Relaxed structures from a DFT study of Te on Pt's site at the coherent twin boundary on (111) in Pt (Fm-3m)

They can include metastable forms and reference structures, such as a clean host or a free molecule. Learned potentials proposed many of the starting structures, and made any amorphous part.

A guest at one site (Pt191Te), relaxed in r2SCAN:
192
Lattice="8.3613 -4.8274 0 0 9.6548 0 0 0 36.4897" pbc="T T T"
Pt 5.574 -3.218 2.225
Pt 1.398 -0.807 2.223
Pt 4.176 -0.807 2.223
Pt 6.955 -0.797 2.218
Pt 0 1.614 2.223
Pt 2.787 1.609 2.22
Pt 5.574 1.614 2.223
Pt 1.389 4.02 2.223
Pt 4.185 4.02 2.223
Pt 6.98 4.03 2.218
Pt 0 6.437 2.225
Pt 2.787 6.422 2.218
Pt 6.973 -4.017 4.499
Pt 5.567 -1.608 4.499
Pt 8.346 -1.6 4.484
Pt 1.394 0.805 4.493
Pt 4.18 0.805 4.493
Pt 6.963 0.81 4.499
Pt 2.787 3.217 4.493
Pt 5.59 3.227 4.484
Pt 1.391 5.625 4.499
Pt 4.183 5.625 4.499
Pt 0.007 8.047 4.499
Pt 2.787 8.028 4.484
Pt 6.962 -2.409 6.77
Pt 0.003 0.002 6.776
Pt 2.787 -0.016 6.761
Pt 5.571 0.002 6.776
Pt 8.354 0.003 6.77
Pt 1.38 2.422 6.761
Pt 4.194 2.422 6.761
Pt 6.974 2.418 6.77
Pt 2.787 4.823 6.776
Pt 5.581 4.83 6.77
Pt 1.394 7.234 6.77
Pt 4.18 7.234 6.77
Pt 5.574 -3.218 9.085
Pt 8.329 -3.216 9.085
Pt 4.194 -0.833 9.085
Pt 6.967 -0.804 9.085
Te 2.787 1.609 9.085
Pt 5.606 1.612 9.085
Pt 1.375 4.049 9.085
Pt 4.199 4.049 9.085
Pt 6.968 4.023 9.085
Pt 0 6.437 9.085
Pt 2.787 6.436 9.085
Pt 1.38 8.821 9.085
Pt 6.962 -2.409 11.401
Pt 0.003 0.002 11.395
Pt 2.787 -0.016 11.41
Pt 5.571 0.002 11.395
Pt 8.354 0.003 11.401
Pt 1.38 2.422 11.41
Pt 4.194 2.422 11.41
Pt 6.974 2.418 11.401
Pt 2.787 4.823 11.395
Pt 5.581 4.83 11.401
Pt 1.394 7.234 11.401
Pt 4.18 7.234 11.401
Pt 6.973 -4.017 13.672
Pt 5.567 -1.608 13.672
Pt 8.346 -1.6 13.687
Pt 1.394 0.805 13.678
Pt 4.18 0.805 13.678
Pt 6.963 0.81 13.672
Pt 2.787 3.217 13.678
Pt 5.59 3.227 13.687
Pt 1.391 5.625 13.672
Pt 4.183 5.625 13.672
Pt 0.007 8.047 13.672
Pt 2.787 8.028 13.687
Pt 5.574 -3.218 15.946
Pt 1.398 -0.807 15.948
Pt 4.176 -0.807 15.948
Pt 0 1.614 15.948
Pt 5.574 1.614 15.948
Pt 1.389 4.02 15.948
Pt 4.185 4.02 15.948
Pt 0 6.437 15.946
Pt 6.955 -0.797 15.953
Pt 2.787 1.609 15.951
Pt 6.98 4.03 15.953
Pt 2.787 6.422 15.953
Pt 4.181 -2.414 18.22
Pt 6.967 -2.413 18.22
Pt 0.002 0.001 18.221
Pt 2.787 -0.001 18.222
Pt 5.572 0.001 18.221
Pt 1.393 2.414 18.222
Pt 4.181 2.414 18.222
Pt 6.968 2.414 18.22
Pt -0.001 4.828 18.22
Pt 2.787 4.825 18.221
Pt 5.575 4.828 18.22
Pt 1.394 7.24 18.22
Pt 6.967 -4.023 20.494
Pt 2.787 -1.61 20.493
Pt 5.574 -1.61 20.494
Pt 1.393 0.804 20.493
Pt 4.182 0.804 20.493
Pt 6.968 0.805 20.494
Pt 0 3.218 20.493
Pt 2.787 3.219 20.493
Pt 5.575 3.218 20.493
Pt 1.393 5.632 20.494
Pt 4.181 5.632 20.494
Pt 0 8.045 20.494
Pt 5.574 -3.218 22.766
Pt 1.394 -0.804 22.764
Pt 4.181 -0.804 22.764
Pt 6.968 -0.805 22.765
Pt 0 1.609 22.764
Pt 2.787 1.609 22.764
Pt 5.574 1.609 22.764
Pt 1.394 4.023 22.764
Pt 4.18 4.023 22.764
Pt 6.968 4.023 22.765
Pt 0 6.437 22.766
Pt 2.787 6.437 22.765
Pt 4.181 -2.413 25.032
Pt 6.968 -2.414 25.032
Pt 0 0 25.032
Pt 2.787 0 25.032
Pt 5.575 0 25.032
Pt 1.393 2.414 25.032
Pt 4.181 2.414 25.032
Pt 6.967 2.413 25.032
Pt 0.001 4.827 25.032
Pt 2.787 4.828 25.032
Pt 5.574 4.827 25.032
Pt 1.393 7.242 25.032
Pt 6.968 -4.022 27.33
Pt 2.787 -1.609 27.33
Pt 5.574 -1.609 27.33
Pt 1.393 0.804 27.33
Pt 4.181 0.804 27.33
Pt 6.968 0.805 27.33
Pt 0 3.218 27.33
Pt 2.787 3.219 27.33
Pt 5.574 3.218 27.33
Pt 1.393 5.632 27.33
Pt 4.181 5.632 27.33
Pt 0 8.046 27.33
Pt 4.181 -2.413 29.628
Pt 6.968 -2.414 29.628
Pt 0 0 29.628
Pt 2.787 0 29.628
Pt 5.575 0 29.628
Pt 1.393 2.414 29.628
Pt 4.181 2.414 29.628
Pt 6.967 2.413 29.628
Pt 0.001 4.827 29.628
Pt 2.787 4.828 29.628
Pt 5.574 4.827 29.628
Pt 1.393 7.242 29.628
Pt 5.574 -3.218 31.895
Pt 1.394 -0.804 31.896
Pt 4.181 -0.804 31.896
Pt 6.968 -0.805 31.896
Pt 0 1.609 31.896
Pt 2.787 1.609 31.896
Pt 5.574 1.609 31.896
Pt 1.394 4.023 31.896
Pt 4.18 4.023 31.896
Pt 6.968 4.023 31.896
Pt 0 6.437 31.895
Pt 2.787 6.437 31.896
Pt 6.967 -4.023 34.166
Pt 2.787 -1.61 34.167
Pt 5.574 -1.61 34.166
Pt 1.393 0.804 34.167
Pt 4.182 0.804 34.167
Pt 6.968 0.805 34.166
Pt 0 3.218 34.167
Pt 2.787 3.219 34.167
Pt 5.575 3.218 34.167
Pt 1.393 5.632 34.166
Pt 4.181 5.632 34.166
Pt 0 8.045 34.166
Pt 4.181 -2.414 36.44
Pt 6.967 -2.413 36.44
Pt 0.002 0.001 36.44
Pt 2.787 -0.001 36.438
Pt 5.572 0.001 36.44
Pt 1.393 2.414 36.438
Pt 4.181 2.414 36.438
Pt 6.968 2.414 36.44
Pt -0.001 4.828 36.44
Pt 2.787 4.825 36.44
Pt 5.575 4.828 36.44
Pt 1.394 7.24 36.44

A guest at one site (Pt191Te), relaxed in r2SCAN:
192
Lattice="8.3613 -4.8274 0 0 9.6548 0 0 0 36.4897" pbc="T T T"
Pt 5.559 -3.209 2.209
Pt 1.394 -0.805 2.221
Pt 4.177 -0.8 2.222
Pt 6.965 -0.81 2.222
Pt 0 1.61 2.221
Pt 2.803 1.618 2.209
Pt 5.58 1.61 2.222
Pt 1.396 4.018 2.222
Pt 4.184 4.028 2.222
Pt 6.967 4.023 2.221
Pt 0 6.419 2.209
Pt 2.781 6.437 2.222
Pt 6.958 -4.017 4.486
Pt 2.786 -1.609 4.5
Pt 5.572 -1.608 4.497
Pt 1.403 0.81 4.486
Pt 4.183 0.806 4.497
Pt 6.968 0.802 4.497
Pt 0 3.217 4.5
Pt 2.79 3.22 4.497
Pt 5.575 3.219 4.5
Pt 1.394 5.629 4.497
Pt 4.178 5.633 4.497
Pt 0 8.034 4.486
Pt 4.181 -2.414 6.778
Pt 6.956 -2.394 6.783
Te 0 0 6.835
Pt 2.81 0 6.783
Pt 5.574 0 6.776
Pt 1.405 2.434 6.783
Pt 4.18 2.414 6.778
Pt 6.956 2.393 6.783
Pt 0 4.828 6.778
Pt 2.787 4.827 6.776
Pt 5.551 4.828 6.783
Pt 1.405 7.221 6.783
Pt 5.59 -3.227 9.095
Pt 1.428 -0.825 9.127
Pt 4.2 -0.817 9.093
Pt 6.969 -0.782 9.093
Pt 0 1.649 9.127
Pt 2.771 1.6 9.095
Pt 5.554 1.599 9.093
Pt 1.392 4.046 9.093
Pt 4.162 4.01 9.093
Pt 6.933 4.003 9.127
Pt 2.808 6.427 9.093
Pt 0 6.455 9.095
Pt 4.17 -2.408 11.4
Pt 6.958 -2.414 11.411
Pt 0 0 11.414
Pt 2.791 0.009 11.411
Pt 5.574 0 11.4
Pt 1.404 2.413 11.411
Pt 4.191 2.42 11.4
Pt 6.973 2.405 11.411
Pt 0 4.815 11.4
Pt 2.787 4.827 11.4
Pt 5.57 4.836 11.411
Pt 1.388 7.233 11.411
Pt 6.966 -4.022 13.68
Pt 2.782 -1.606 13.675
Pt 5.567 -1.608 13.673
Pt 1.395 0.805 13.68
Pt 4.185 0.81 13.673
Pt 6.97 0.798 13.673
Pt 0 3.212 13.675
Pt 2.794 3.22 13.673
Pt 5.579 3.221 13.675
Pt 1.391 5.625 13.673
Pt 4.176 5.637 13.673
Pt 0 8.044 13.68
Pt 5.572 -3.217 15.947
Pt 1.393 -0.804 15.948
Pt 4.179 -0.803 15.944
Pt 6.967 -0.806 15.944
Pt 0 1.609 15.948
Pt 2.79 1.611 15.947
Pt 5.576 1.609 15.944
Pt 1.394 4.021 15.944
Pt 4.182 4.024 15.944
Pt 6.968 4.023 15.948
Pt 0 6.433 15.947
Pt 2.785 6.437 15.944
Pt 4.18 -2.413 18.218
Pt 6.967 -2.413 18.218
Pt 0 0 18.22
Pt 2.787 0 18.218
Pt 5.574 0 18.217
Pt 1.394 2.414 18.218
Pt 4.181 2.414 18.218
Pt 6.968 2.413 18.218
Pt 0 4.827 18.218
Pt 2.787 4.827 18.217
Pt 5.574 4.828 18.218
Pt 1.394 7.241 18.218
Pt 6.968 -4.023 20.491
Pt 2.787 -1.609 20.491
Pt 5.574 -1.609 20.49
Pt 1.394 0.805 20.491
Pt 4.181 0.804 20.49
Pt 6.968 0.805 20.49
Pt 0 3.218 20.491
Pt 2.787 3.218 20.49
Pt 5.575 3.218 20.491
Pt 1.394 5.632 20.49
Pt 4.181 5.632 20.49
Pt 0 8.046 20.491
Pt 5.574 -3.218 22.761
Pt 1.394 -0.805 22.762
Pt 4.18 -0.804 22.761
Pt 6.968 -0.805 22.761
Pt 0 1.61 22.762
Pt 2.787 1.609 22.761
Pt 5.574 1.609 22.761
Pt 1.394 4.023 22.761
Pt 4.181 4.023 22.761
Pt 6.967 4.023 22.762
Pt 0 6.436 22.761
Pt 2.787 6.437 22.761
Pt 4.181 -2.414 25.029
Pt 6.968 -2.414 25.029
Pt 0 0 25.031
Pt 2.787 0 25.029
Pt 5.574 0 25.028
Pt 1.394 2.414 25.029
Pt 4.181 2.414 25.029
Pt 6.968 2.414 25.029
Pt 0 4.828 25.029
Pt 2.787 4.827 25.028
Pt 5.574 4.827 25.029
Pt 1.393 7.241 25.029
Pt 6.967 -4.022 27.328
Pt 2.787 -1.609 27.327
Pt 5.574 -1.609 27.326
Pt 1.394 0.805 27.328
Pt 4.181 0.804 27.326
Pt 6.967 0.804 27.326
Pt 0 3.218 27.327
Pt 2.787 3.219 27.326
Pt 5.575 3.218 27.327
Pt 1.394 5.632 27.326
Pt 4.18 5.632 27.326
Pt 0 8.045 27.328
Pt 4.182 -2.414 29.624
Pt 6.968 -2.414 29.625
Pt 0 0 29.627
Pt 2.787 0 29.625
Pt 5.574 0 29.623
Pt 1.393 2.414 29.625
Pt 4.18 2.413 29.624
Pt 6.968 2.414 29.625
Pt 0 4.829 29.624
Pt 2.787 4.827 29.623
Pt 5.575 4.827 29.625
Pt 1.394 7.242 29.625
Pt 5.574 -3.218 31.892
Pt 1.395 -0.805 31.894
Pt 4.181 -0.804 31.891
Pt 6.968 -0.804 31.891
Pt 0 1.61 31.894
Pt 2.787 1.609 31.892
Pt 5.574 1.609 31.891
Pt 1.394 4.023 31.891
Pt 4.18 4.023 31.891
Pt 6.967 4.022 31.894
Pt 0 6.436 31.892
Pt 2.787 6.436 31.891
Pt 6.968 -4.023 34.163
Pt 2.786 -1.609 34.164
Pt 5.575 -1.609 34.162
Pt 1.393 0.804 34.163
Pt 4.18 0.804 34.162
Pt 6.967 0.805 34.162
Pt 0 3.217 34.164
Pt 2.787 3.218 34.162
Pt 5.575 3.219 34.164
Pt 1.394 5.632 34.162
Pt 4.181 5.631 34.162
Pt 0 8.046 34.163
Pt 4.17 -2.408 36.429
Pt 6.964 -2.416 36.437
Pt 0 0 36.438
Pt 2.787 0.005 36.437
Pt 5.574 0 36.436
Pt 1.397 2.411 36.437
Pt 4.191 2.42 36.429
Pt 6.972 2.412 36.437
Pt 0 4.815 36.429
Pt 2.787 4.827 36.436
Pt 5.575 4.832 36.437
Pt 1.389 7.239 36.437

A guest at one site (Pt191Te), relaxed in r2SCAN:
192
Lattice="8.3613 -4.8274 0 0 9.6548 0 0 0 36.4897" pbc="T T T"
Pt 5.57 -3.217 2.225
Pt 8.349 -3.211 2.207
Pt 4.181 -0.805 2.226
Pt 6.964 -0.802 2.225
Pt 2.799 1.616 2.207
Pt 5.578 1.611 2.225
Pt 1.394 4.023 2.226
Pt 4.184 4.025 2.225
Pt 6.968 4.023 2.226
Pt -0.001 6.432 2.225
Pt 2.788 6.432 2.225
Pt 1.394 8.836 2.207
Pt 5.573 -1.608 4.512
Pt 8.349 -1.591 4.511
Te 1.394 0.805 4.533
Pt 4.203 0.806 4.511
Pt 6.968 0.805 4.512
Pt 2.799 3.237 4.511
Pt 5.576 3.219 4.512
Pt 8.351 3.199 4.511
Pt 1.394 5.63 4.512
Pt 4.181 5.632 4.512
Pt 6.946 5.633 4.511
Pt 2.797 8.026 4.511
Pt 6.966 -2.413 6.796
Pt 2.803 -0.009 6.817
Pt 5.579 -0.001 6.798
Pt 8.36 0.005 6.798
Pt 1.394 2.432 6.817
Pt 4.182 2.415 6.796
Pt 6.964 2.41 6.798
Pt 2.789 4.832 6.798
Pt 5.569 4.826 6.798
Pt 8.345 4.818 6.817
Pt 1.394 7.239 6.796
Pt 4.184 7.237 6.798
Pt 1.394 -0.802 9.103
Pt 4.207 -0.82 9.117
Pt 6.98 -0.806 9.103
Pt 0.002 1.608 9.103
Pt 2.785 1.608 9.103
Pt 5.567 1.599 9.103
Pt 8.356 1.621 9.103
Pt 4.168 4.022 9.103
Pt 6.942 4.008 9.117
Pt 1.394 4.053 9.117
Pt 2.792 6.448 9.103
Pt 5.582 6.426 9.103
Pt 6.969 -2.414 11.402
Pt 2.789 -0.001 11.398
Pt 5.577 0 11.409
Pt 8.36 0.002 11.409
Pt 1.394 2.416 11.398
Pt 4.18 2.413 11.402
Pt 6.967 2.411 11.409
Pt 2.789 4.83 11.409
Pt 5.572 4.828 11.409
Pt 8.36 4.826 11.398
Pt 1.394 7.242 11.402
Pt 4.182 7.239 11.409
Pt 6.969 -4.023 13.671
Pt 2.787 -1.608 13.671
Pt 5.576 -1.61 13.674
Pt 1.394 0.805 13.666
Pt 4.18 0.804 13.671
Pt 6.968 0.805 13.675
Pt 0.001 3.217 13.671
Pt 2.786 3.217 13.671
Pt 5.573 3.217 13.674
Pt 1.394 5.634 13.674
Pt 4.181 5.632 13.675
Pt 0 8.047 13.671
Pt 5.574 -3.218 15.943
Pt 1.394 -0.804 15.94
Pt 4.18 -0.804 15.942
Pt 6.968 -0.805 15.943
Pt 0 1.609 15.94
Pt 2.787 1.609 15.94
Pt 5.574 1.609 15.943
Pt 1.394 4.022 15.942
Pt 4.181 4.023 15.943
Pt 6.968 4.023 15.942
Pt 0 6.437 15.943
Pt 2.787 6.437 15.943
Pt 4.181 -2.414 18.215
Pt 6.968 -2.414 18.215
Pt 0 0 18.214
Pt 2.787 0 18.214
Pt 5.574 0 18.215
Pt 1.394 2.413 18.214
Pt 4.18 2.413 18.215
Pt 6.968 2.414 18.215
Pt 0 4.827 18.215
Pt 2.787 4.827 18.215
Pt 5.574 4.827 18.215
Pt 1.394 7.242 18.215
Pt 6.968 -4.023 20.487
Pt 2.787 -1.609 20.487
Pt 5.574 -1.609 20.487
Pt 1.394 0.805 20.487
Pt 4.181 0.804 20.487
Pt 6.968 0.805 20.487
Pt 0 3.218 20.487
Pt 2.787 3.218 20.487
Pt 5.574 3.218 20.487
Pt 1.394 5.632 20.487
Pt 4.181 5.632 20.487
Pt 0 8.046 20.487
Pt 5.575 -3.218 22.758
Pt 1.394 -0.804 22.758
Pt 4.181 -0.805 22.758
Pt 6.968 -0.805 22.758
Pt 0 1.609 22.758
Pt 2.787 1.609 22.758
Pt 5.574 1.609 22.758
Pt 1.394 4.023 22.758
Pt 4.18 4.023 22.758
Pt 6.968 4.023 22.758
Pt 0 6.437 22.758
Pt 2.787 6.437 22.758
Pt 4.181 -2.414 25.025
Pt 6.968 -2.414 25.025
Pt 0 0 25.026
Pt 2.788 0 25.026
Pt 5.574 0 25.025
Pt 1.394 2.414 25.026
Pt 4.18 2.413 25.025
Pt 6.968 2.414 25.025
Pt 0 4.828 25.025
Pt 2.787 4.828 25.025
Pt 5.574 4.827 25.025
Pt 1.394 7.242 25.025
Pt 6.968 -4.023 27.323
Pt 2.787 -1.609 27.323
Pt 5.575 -1.609 27.323
Pt 1.394 0.805 27.324
Pt 4.18 0.804 27.323
Pt 6.968 0.805 27.321
Pt 0 3.218 27.323
Pt 2.787 3.218 27.323
Pt 5.574 3.218 27.323
Pt 1.394 5.632 27.323
Pt 4.181 5.632 27.321
Pt 0 8.046 27.323
Pt 4.181 -2.414 29.62
Pt 6.967 -2.413 29.621
Pt 2.788 -0.001 29.622
Pt 5.575 0 29.62
Pt 1.394 2.415 29.622
Pt 4.181 2.414 29.621
Pt 6.968 2.413 29.62
Pt 0 4.828 29.62
Pt 2.787 4.828 29.62
Pt 5.574 4.828 29.62
Pt 8.36 4.827 29.622
Pt 1.394 7.24 29.621
Pt 5.574 -3.219 31.888
Pt 1.394 -0.805 31.888
Pt 4.179 -0.804 31.889
Pt 6.968 -0.804 31.888
Pt 0 1.609 31.888
Pt 2.787 1.609 31.888
Pt 5.574 1.609 31.888
Pt 1.394 4.021 31.889
Pt 4.181 4.023 31.888
Pt 6.969 4.024 31.889
Pt 0 6.436 31.888
Pt 2.787 6.436 31.888
Pt 6.968 -4.018 34.16
Pt 5.564 -1.603 34.153
Pt 8.358 -1.612 34.16
Pt 1.394 0.805 34.16
Pt 4.18 0.809 34.16
Pt 6.968 0.805 34.16
Pt 2.791 3.216 34.16
Pt 5.585 3.224 34.153
Pt 1.394 5.62 34.153
Pt 4.181 5.632 34.16
Pt 0.004 8.044 34.16
Pt 2.783 8.044 34.16
Pt 6.951 -2.404 36.422
Pt 2.788 -0.001 36.432
Pt 5.571 0.005 36.436
Pt 8.359 -0.005 36.436
Pt 1.394 2.415 36.432
Pt 4.197 2.423 36.422
Pt 6.973 2.414 36.436
Pt 2.79 4.822 36.436
Pt 5.577 4.832 36.436
Pt 8.36 4.827 36.432
Pt 1.394 7.222 36.422
Pt 4.175 7.241 36.436

A guest at one site (Pt191Te), relaxed in r2SCAN:
192
Lattice="8.3613 -4.8274 0 0 9.6548 0 0 0 36.4897" pbc="T T T"
Pt 5.574 -3.218 2.239
Pt 8.339 -3.218 2.239
Pt 4.191 -0.824 2.239
Pt 6.967 -0.804 2.239
Te 2.787 1.609 2.237
Pt 5.596 1.61 2.239
Pt 1.382 4.042 2.239
Pt 4.192 4.042 2.239
Pt 6.968 4.023 2.239
Pt 0 6.437 2.239
Pt 2.787 6.436 2.239
Pt 1.383 8.831 2.239
Pt 5.577 -1.612 4.526
Pt 8.36 -1.608 4.525
Pt 1.381 0.797 4.543
Pt 4.193 0.797 4.543
Pt 6.972 0.804 4.526
Pt 2.787 3.233 4.543
Pt 5.576 3.219 4.525
Pt 8.358 3.215 4.526
Pt 1.393 5.636 4.526
Pt 4.182 5.636 4.526
Pt 6.964 5.631 4.526
Pt 2.787 8.044 4.525
Pt 4.183 -2.41 6.8
Pt 6.97 -2.417 6.8
Pt 2.787 -0.002 6.804
Pt 5.589 -0.008 6.813
Pt 1.392 2.415 6.804
Pt 4.182 2.415 6.804
Pt 6.965 2.41 6.8
Pt 0.004 4.827 6.8
Pt 2.787 4.844 6.813
Pt 5.57 4.827 6.8
Pt 8.347 4.819 6.813
Pt 1.391 7.245 6.8
Pt 5.574 -3.218 9.1
Pt 1.388 -0.801 9.101
Pt 4.186 -0.801 9.101
Pt 6.981 -0.812 9.109
Pt 0.001 1.602 9.101
Pt 2.787 1.609 9.1
Pt 5.574 1.602 9.101
Pt 1.4 4.026 9.101
Pt 4.175 4.026 9.101
Pt 6.954 4.015 9.109
Pt 0 6.437 9.1
Pt 2.787 6.452 9.109
Pt 4.182 -2.412 11.401
Pt 6.969 -2.416 11.401
Pt 2.787 0 11.398
Pt 5.575 -0.001 11.401
Pt 1.394 2.414 11.398
Pt 4.181 2.414 11.398
Pt 6.967 2.412 11.401
Pt 0.002 4.828 11.401
Pt 2.787 4.828 11.401
Pt 5.572 4.828 11.401
Pt 8.36 4.827 11.401
Pt 1.392 7.243 11.401
Pt 6.968 -4.022 13.667
Pt 2.787 -1.609 13.667
Pt 5.573 -1.609 13.667
Pt 1.394 0.805 13.667
Pt 4.18 0.805 13.667
Pt 6.967 0.805 13.667
Pt 0 3.218 13.667
Pt 2.787 3.218 13.667
Pt 5.574 3.218 13.667
Pt 1.393 5.631 13.667
Pt 4.181 5.631 13.667
Pt 0.001 8.046 13.667
Pt 5.574 -3.218 15.938
Pt 1.394 -0.805 15.938
Pt 4.18 -0.805 15.938
Pt 6.967 -0.804 15.938
Pt 0 1.609 15.938
Pt 2.787 1.609 15.938
Pt 5.574 1.609 15.938
Pt 1.393 4.023 15.938
Pt 4.181 4.023 15.938
Pt 6.968 4.023 15.938
Pt 0 6.437 15.938
Pt 2.787 6.436 15.938
Pt 4.181 -2.414 18.211
Pt 6.968 -2.414 18.211
Pt 0 0 18.211
Pt 2.787 0 18.211
Pt 5.574 0 18.211
Pt 1.394 2.414 18.211
Pt 4.181 2.414 18.211
Pt 6.968 2.414 18.211
Pt 0 4.828 18.211
Pt 2.787 4.827 18.211
Pt 5.574 4.828 18.211
Pt 1.393 7.241 18.211
Pt 6.968 -4.023 20.483
Pt 2.787 -1.609 20.484
Pt 5.574 -1.609 20.483
Pt 1.394 0.805 20.484
Pt 4.181 0.805 20.484
Pt 6.968 0.805 20.483
Pt 0 3.218 20.484
Pt 2.787 3.218 20.484
Pt 5.574 3.218 20.484
Pt 1.394 5.632 20.483
Pt 4.181 5.632 20.483
Pt 0 8.046 20.483
Pt 5.574 -3.218 22.754
Pt 1.394 -0.805 22.755
Pt 4.181 -0.805 22.755
Pt 6.967 -0.804 22.754
Pt 0 1.609 22.755
Pt 2.787 1.609 22.757
Pt 5.574 1.609 22.755
Pt 1.393 4.023 22.755
Pt 4.181 4.023 22.755
Pt 6.968 4.023 22.754
Pt 0 6.437 22.754
Pt 2.787 6.436 22.754
Pt 4.18 -2.414 25.022
Pt 6.968 -2.413 25.022
Pt 0.001 0.001 25.023
Pt 2.787 0 25.025
Pt 5.573 0.001 25.023
Pt 1.394 2.414 25.025
Pt 4.181 2.414 25.025
Pt 6.968 2.414 25.022
Pt 0 4.827 25.022
Pt 2.787 4.826 25.023
Pt 5.575 4.827 25.022
Pt 1.394 7.241 25.022
Pt 6.968 -4.022 27.319
Pt 5.574 -1.61 27.319
Pt 8.36 -1.609 27.32
Pt 1.393 0.804 27.323
Pt 4.181 0.804 27.323
Pt 6.968 0.805 27.319
Pt 2.787 3.219 27.323
Pt 5.575 3.219 27.32
Pt 1.393 5.632 27.319
Pt 4.181 5.632 27.319
Pt 0 8.045 27.319
Pt 2.787 8.045 27.32
Pt 4.181 -2.414 29.618
Pt 6.968 -2.414 29.618
Pt 0.001 0.001 29.618
Pt 2.787 -0.001 29.618
Pt 5.573 0.001 29.618
Pt 1.393 2.414 29.618
Pt 4.181 2.414 29.618
Pt 6.968 2.413 29.618
Pt 0 4.828 29.618
Pt 2.787 4.826 29.618
Pt 5.574 4.828 29.618
Pt 1.393 7.241 29.618
Pt 5.574 -3.218 31.887
Pt 1.398 -0.807 31.887
Pt 4.176 -0.807 31.887
Pt 6.957 -0.798 31.88
Pt 0 1.614 31.887
Pt 2.787 1.609 31.886
Pt 5.574 1.614 31.887
Pt 1.389 4.02 31.887
Pt 4.185 4.02 31.887
Pt 6.979 4.029 31.88
Pt 0 6.437 31.887
Pt 2.787 6.424 31.88
Pt 8.345 -1.6 34.148
Pt 5.591 3.228 34.148
Pt 2.787 8.027 34.148
Pt 6.971 -4.018 34.161
Pt 5.568 -1.609 34.161
Pt 1.392 0.804 34.156
Pt 4.182 0.804 34.156
Pt 6.965 0.809 34.161
Pt 2.787 3.22 34.156
Pt 1.391 5.627 34.161
Pt 4.183 5.627 34.161
Pt 0.006 8.046 34.161
Pt 6.963 -2.412 36.44
Pt 2.787 -0.016 36.42
Pt 5.575 -0.001 36.441
Pt 8.358 0.003 36.44
Pt 1.38 2.422 36.42
Pt 4.195 2.422 36.42
Pt 6.972 2.415 36.44
Pt 2.787 4.828 36.441
Pt 5.578 4.831 36.44
Pt 8.36 4.827 36.441
Pt 1.393 7.236 36.44
Pt 4.182 7.236 36.44
